Relaxed crystal structures

Ba2Pb(AsO4)2 (R-3m), relaxed in r2SCAN:
{"group": "R-3m", "cell": {"a": 5.744, "c": 21.023}, "sites": [["Ba", "6c", 0, 0, 0.2051], ["Pb", "3a", 0, 0, 0], ["As", "6c", 0, 0, 0.4037], ["O", "6c", 0, 0, 0.3243], ["O", "18h", 0.1608, 0.8392, 0.5687]]}

Ba2Sn(AsO4)2 (R-3m), relaxed in r2SCAN:
{"group": "R-3m", "cell": {"a": 5.728, "c": 20.955}, "sites": [["Ba", "6c", 0, 0, 0.2047], ["Sn", "3a", 0, 0, 0], ["As", "6c", 0, 0, 0.4026], ["O", "6c", 0, 0, 0.3231], ["O", "18h", 0.1614, 0.8386, 0.5698]]}

Sr2Pb(AsO4)2 (R-3m), relaxed in r2SCAN:
{"group": "R-3m", "cell": {"a": 5.607, "c": 20.101}, "sites": [["Sr", "6c", 0, 0, 0.2039], ["Pb", "3a", 0, 0, 0], ["As", "6c", 0, 0, 0.4062], ["O", "6c", 0, 0, 0.323], ["O", "18h", 0.1641, 0.8359, 0.5648]]}

Ba2PbSb2O8 (R-3m), relaxed in r2SCAN:
{"group": "R-3m", "cell": {"a": 6.031, "c": 21.214}, "sites": [["Ba", "6c", 0, 0, 0.1988], ["Pb", "3a", 0, 0, 0], ["Sb", "6c", 0, 0, 0.4023], ["O", "6c", 0, 0, 0.3148], ["O", "18h", 0.17, 0.83, 0.568]]}

Ra2Pb(AsO4)2 (R-3m), relaxed in r2SCAN:
{"group": "R-3m", "cell": {"a": 5.817, "c": 21.551}, "sites": [["Ra", "6c", 0, 0, 0.2057], ["Pb", "3a", 0, 0, 0], ["As", "6c", 0, 0, 0.402], ["O", "6c", 0, 0, 0.3246], ["O", "18h", 0.159, 0.841, 0.5711]]}

Sr2Pb(AsO4)2 (R-3m), relaxed in PBEsol:
{"group": "R-3m", "cell": {"a": 5.586, "c": 20.018}, "sites": [["Sr", "6c", 0, 0, 0.2039], ["Pb", "3a", 0, 0, 0], ["As", "6c", 0, 0, 0.4063], ["O", "6c", 0, 0, 0.3222], ["O", "18h", 0.1657, 0.8343, 0.5645]]}

Ba2Pb(AsO4)2 (R-3m), relaxed in PBEsol:
{"group": "R-3m", "cell": {"a": 5.71, "c": 20.894}, "sites": [["Ba", "6c", 0, 0, 0.2051], ["Pb", "3a", 0, 0, 0], ["As", "6c", 0, 0, 0.404], ["O", "6c", 0, 0, 0.3235], ["O", "18h", 0.1627, 0.8373, 0.5681]]}

Sr3(AsO4)2 (R-3c), no spin, relaxed in r2SCAN:
{"group": "R-3c", "cell": {"a": 5.59, "c": 40.128}, "sites": [["Sr", "6a", 0, 0, 0.25], ["Sr", "12c", 0, 0, 0.1484], ["As", "12c", 0, 0, 0.0469], ["O", "12c", 0, 0, 0.0887], ["O", "36f", 0.0039, 0.4875, 0.1338]]}
